Relaxed structures from a DFT study of the CsCl-type RuAl(110) / 12.7 C atoms per nm² / CsCl-type RuAl(110) junction

They can include metastable forms and reference structures, such as a clean host or a free molecule. Learned potentials proposed many of the starting structures, and made any amorphous part.

One of the parted halves (Al25C2Ru25), relaxed in r2SCAN with the first 20 atoms held:
52
Lattice="7.3069 0 0 2.4356 8.6113 0 0 0 35" pbc="T T F"
Ru 3.653 0 6.5
Al 6.089 0.861 6.5
Ru 1.218 1.722 6.5
Al 3.653 2.583 6.5
Ru 6.089 3.445 6.5
Al 1.218 4.306 6.5
Ru 3.653 5.167 6.5
Al 6.089 6.028 6.5
Ru 8.525 6.889 6.5
Al 3.653 7.75 6.5
Ru 0 0 8.609
Al 2.436 0.861 8.609
Ru 4.871 1.722 8.609
Al 7.307 2.583 8.609
Ru 2.436 3.445 8.609
Al 4.871 4.306 8.609
Ru 7.307 5.167 8.609
Al 2.436 6.028 8.609
Ru 4.871 6.889 8.609
Al 7.307 7.75 8.609
Al 6.097 0.856 10.721
Ru 1.221 1.723 10.707
Al 3.651 2.586 10.722
Ru 6.098 3.436 10.687
Al 1.217 4.305 10.722
Ru 3.643 5.174 10.687
Al 6.091 6.023 10.721
Ru 8.521 6.887 10.707
Al 3.645 7.754 10.722
Ru 6.088 8.61 10.69
Al 4.87 4.303 12.704
Al 2.474 0.849 12.78
Ru 4.893 1.732 12.826
Al 7.31 2.573 12.802
Al 2.431 6.036 12.801
Ru 4.847 6.875 12.825
Al 7.266 7.758 12.78
Ru 2.427 3.457 12.85
Ru 7.313 5.152 12.851
Ru 2.435 8.61 12.853
Al 6.062 0.843 14.937
Al 3.648 2.555 14.924
Al 8.523 4.303 14.937
Al 6.092 6.052 14.925
Al 3.679 7.763 14.936
Ru 6.087 8.609 14.928
Ru 1.215 1.721 14.975
Ru 6.07 3.449 14.978
Ru 3.671 5.157 14.977
Ru 8.526 6.885 14.975
C 7.294 2.58 16.041
C 2.447 6.024 16.04

One of the parted halves (Al28C6Ru28), relaxed in r2SCAN with the first 20 atoms held:
62
Lattice="7.3069 0 0 2.4356 8.6113 0 0 0 35" pbc="T T F"
Al 2.431 0.805 25.63
Ru 4.866 1.666 25.63
Al 7.302 2.527 25.63
Ru 2.431 3.388 25.63
Al 4.866 4.25 25.63
Ru 7.302 5.111 25.63
Al 2.431 5.972 25.63
Ru 4.866 6.833 25.63
Al 7.302 7.694 25.63
Ru 2.431 8.555 25.63
Al 6.084 0.805 27.739
Ru 1.213 1.666 27.739
Al 3.649 2.527 27.739
Ru 6.084 3.388 27.739
Al 1.213 4.25 27.739
Ru 3.649 5.111 27.739
Al 6.084 5.972 27.739
Ru 8.52 6.833 27.739
Al 3.649 7.694 27.739
Ru 6.084 8.555 27.739
C 0.857 1.108 15.982
C 1.666 2.167 15.98
C 8.078 7.01 17.13
Ru 2.493 3.467 17.202
C 5.724 3.92 17.223
Al 2.538 5.996 17.192
Ru 9.606 8.512 17.193
Al 7.294 2.531 17.295
Ru 7.283 5.114 17.312
Al 2.41 0.782 17.377
C 4.433 3.82 17.669
C 7.566 8.097 17.818
Ru 3.698 5.084 19.187
Ru 6.159 8.517 19.173
Ru 1.195 1.662 19.321
Ru 6.026 3.42 19.259
Al 1.236 4.244 19.344
Ru 8.494 6.832 19.265
Al 3.661 7.674 19.29
Al 6.107 0.85 19.357
Al 3.621 2.473 19.35
Al 6.073 5.976 19.433
Al 2.424 0.807 21.439
Ru 4.862 1.667 21.401
Al 7.302 2.521 21.446
Ru 2.434 3.383 21.418
Al 4.855 4.262 21.443
Ru 7.319 5.104 21.421
Al 2.457 5.959 21.432
Ru 4.861 6.858 21.403
Ru 2.427 8.537 21.402
Al 7.305 7.696 21.452
Al 6.087 0.801 23.52
Ru 1.215 1.664 23.538
Al 3.65 2.527 23.526
Ru 6.08 3.387 23.538
Al 1.213 4.242 23.534
Ru 3.646 5.114 23.541
Al 6.081 5.972 23.521
Ru 8.521 6.825 23.537
Al 3.646 7.697 23.529
Ru 6.088 8.558 23.541

One of the parted halves (Al28C6Ru28), relaxed in r2SCAN with the first 20 atoms held:
62
Lattice="7.3069 0 0 2.4356 8.6113 0 0 0 35" pbc="T T F"
Ru 3.653 0 6.5
Al 6.089 0.861 6.5
Ru 1.218 1.722 6.5
Al 3.653 2.583 6.5
Ru 6.089 3.445 6.5
Al 1.218 4.306 6.5
Ru 3.653 5.167 6.5
Al 6.089 6.028 6.5
Ru 8.525 6.889 6.5
Al 3.653 7.75 6.5
Ru 0 0 8.609
Al 2.436 0.861 8.609
Ru 4.871 1.722 8.609
Al 7.307 2.583 8.609
Ru 2.436 3.445 8.609
Al 4.871 4.306 8.609
Ru 7.307 5.167 8.609
Al 2.436 6.028 8.609
Ru 4.871 6.889 8.609
Al 7.307 7.75 8.609
Al 6.084 0.871 10.702
Ru 1.222 1.72 10.704
Al 3.659 2.583 10.701
Ru 6.086 3.452 10.709
Al 8.518 4.314 10.707
Ru 3.654 5.164 10.71
Al 6.085 6.03 10.719
Ru 8.529 6.896 10.704
Al 3.668 7.739 10.709
Ru 6.089 8.608 10.702
Al 2.447 0.838 12.795
Ru 4.85 1.71 12.838
Al 7.289 2.6 12.782
Ru 2.427 3.44 12.805
Al 4.876 4.311 12.83
Ru 7.313 5.203 12.84
Al 2.445 6.023 12.809
Al 7.298 7.759 12.79
Ru 2.449 8.604 12.796
Ru 4.876 6.881 12.872
Al 6.153 0.908 14.759
Al 3.666 2.67 14.817
Al 8.5 4.255 14.836
Al 6.034 5.969 14.929
Al 3.667 7.727 14.854
Ru 1.299 1.707 14.962
Ru 6.096 3.412 14.983
Ru 8.516 6.956 15.044
Ru 3.569 5.228 15.107
Ru 6.096 8.57 15.179
C 2.036 0.357 16.388
C 6.985 7.084 16.504
C 2.507 6.621 16.665
C 7.61 8.294 16.721
Ru 7.253 0.097 16.862
Ru 7.553 5.16 16.93
Al 5.029 4.37 17.041
C 2.521 5.311 17.036
C 1.667 1.442 17.144
Al 4.689 1.653 17.056
Al 7.36 2.71 17.087
Ru 2.619 3.355 17.055

One of the parted halves (Al25C2Ru25), relaxed in r2SCAN with the first 20 atoms held:
52
Lattice="7.3069 0 0 2.4356 8.6113 0 0 0 35" pbc="T T F"
Al 2.431 0.805 25.63
Ru 4.866 1.666 25.63
Al 7.302 2.527 25.63
Ru 2.431 3.388 25.63
Al 4.866 4.25 25.63
Ru 7.302 5.111 25.63
Al 2.431 5.972 25.63
Ru 4.866 6.833 25.63
Al 7.302 7.694 25.63
Ru 2.431 8.555 25.63
Al 6.084 0.805 27.739
Ru 1.213 1.666 27.739
Al 3.649 2.527 27.739
Ru 6.084 3.388 27.739
Al 1.213 4.25 27.739
Ru 3.649 5.111 27.739
Al 6.084 5.972 27.739
Ru 8.52 6.833 27.739
Al 3.649 7.694 27.739
Ru 6.084 8.555 27.739
C 2.426 0.816 18.199
C 4.873 4.237 18.199
Al 6.079 0.776 19.316
Ru 1.194 1.671 19.264
Al 3.648 2.526 19.301
Ru 6.103 3.379 19.264
Al 1.218 4.275 19.316
Ru 3.652 5.107 19.267
Al 6.111 5.986 19.303
Ru 8.522 6.831 19.31
Al 3.623 7.676 19.303
Ru 6.082 8.555 19.265
Al 2.436 0.795 21.439
Ru 4.86 1.677 21.389
Ru 2.438 3.374 21.39
Al 4.862 4.256 21.439
Ru 7.278 5.097 21.414
Ru 4.867 6.832 21.387
Ru 2.455 8.566 21.414
Al 7.302 2.526 21.536
Al 2.39 5.981 21.46
Al 7.344 7.682 21.459
Al 6.083 0.807 23.519
Al 3.649 2.526 23.517
Al 1.214 4.245 23.518
Ru 3.645 5.108 23.533
Al 6.076 5.975 23.519
Ru 8.52 6.832 23.55
Al 3.657 7.688 23.519
Ru 6.088 8.556 23.532
Ru 1.223 1.658 23.552
Ru 6.075 3.395 23.553

One of the parted halves (Al25C3Ru25), relaxed in r2SCAN with the first 20 atoms held:
53
Lattice="7.3069 0 0 2.4356 8.6113 0 0 0 35" pbc="T T F"
Ru 3.653 0 6.5
Al 6.089 0.861 6.5
Ru 1.218 1.722 6.5
Al 3.653 2.583 6.5
Ru 6.089 3.445 6.5
Al 1.218 4.306 6.5
Ru 3.653 5.167 6.5
Al 6.089 6.028 6.5
Ru 8.525 6.889 6.5
Al 3.653 7.75 6.5
Ru 0 0 8.609
Al 2.436 0.861 8.609
Ru 4.871 1.722 8.609
Al 7.307 2.583 8.609
Ru 2.436 3.445 8.609
Al 4.871 4.306 8.609
Ru 7.307 5.167 8.609
Al 2.436 6.028 8.609
Ru 4.871 6.889 8.609
Al 7.307 7.75 8.609
Ru 3.638 0.007 10.692
Al 6.089 0.861 10.722
Ru 1.233 1.714 10.693
Al 3.655 2.588 10.73
Ru 6.088 3.449 10.685
Al 1.223 4.302 10.73
Ru 3.653 5.166 10.706
Al 6.083 6.03 10.73
Ru 8.526 6.883 10.684
Al 3.651 7.745 10.73
Al 7.322 2.566 12.692
Al 7.292 7.768 12.691
Al 2.436 0.861 12.809
Al 4.894 4.307 12.763
Al 2.413 6.026 12.762
Ru 4.868 1.735 12.863
Ru 2.456 3.453 12.887
Ru 7.307 5.167 12.868
Ru 4.851 6.88 12.887
Ru 2.439 8.598 12.863
Al 3.656 2.556 14.946
Al 3.652 7.776 14.946
Al 6.09 0.862 14.955
Ru 1.214 1.727 15
Ru 6.118 3.419 14.957
Al 8.506 4.293 14.955
Al 6.108 6.04 14.953
Ru 8.496 6.915 14.956
Ru 6.096 8.605 15
Ru 3.654 5.166 15.105
C 2.434 0.857 16.063
C 5.016 4.275 16.083
C 2.291 6.059 16.081

One of the parted halves (Al28C5Ru28), relaxed in r2SCAN with the first 20 atoms held:
61
Lattice="7.3069 0 0 2.4356 8.6113 0 0 0 35" pbc="T T F"
Al 2.431 0.805 25.63
Ru 4.866 1.666 25.63
Al 7.302 2.527 25.63
Ru 2.431 3.388 25.63
Al 4.866 4.25 25.63
Ru 7.302 5.111 25.63
Al 2.431 5.972 25.63
Ru 4.866 6.833 25.63
Al 7.302 7.694 25.63
Ru 2.431 8.555 25.63
Al 6.084 0.805 27.739
Ru 1.213 1.666 27.739
Al 3.649 2.527 27.739
Ru 6.084 3.388 27.739
Al 1.213 4.25 27.739
Ru 3.649 5.111 27.739
Al 6.084 5.972 27.739
Ru 8.52 6.833 27.739
Al 3.649 7.694 27.739
Ru 6.084 8.555 27.739
C 0.61 1.177 16.003
C 1.48 2.177 15.979
Ru 2.466 3.476 17.159
C 5.687 4.039 17.239
Ru 9.317 8.554 17.243
Al 2.288 0.747 17.273
Al 7.229 2.671 17.291
Al 2.371 6.058 17.289
Ru 7.172 5.438 17.371
C 4.395 3.928 17.674
C 7.668 7.386 17.689
Ru 6.257 8.414 18.912
Ru 3.669 5.096 19.207
Ru 1.196 1.671 19.273
Al 3.614 2.439 19.279
Ru 6.025 3.47 19.261
Al 1.226 4.275 19.306
Al 3.642 7.702 19.265
Al 6.12 0.88 19.429
Ru 8.519 6.855 19.385
Al 6.056 5.985 19.508
Al 2.435 0.801 21.388
Ru 4.841 1.672 21.376
Al 7.306 2.514 21.434
Ru 2.429 3.372 21.389
Ru 7.311 5.085 21.44
Ru 4.838 6.858 21.409
Al 7.283 7.711 21.446
Ru 2.45 8.542 21.422
Al 4.84 4.26 21.45
Al 2.452 5.938 21.48
Al 6.078 0.804 23.515
Ru 1.216 1.664 23.532
Al 3.643 2.528 23.519
Ru 6.078 3.38 23.536
Al 1.219 4.239 23.535
Ru 3.651 5.11 23.547
Al 6.079 5.974 23.525
Ru 8.514 6.832 23.539
Al 3.645 7.696 23.545
Ru 6.079 8.561 23.525
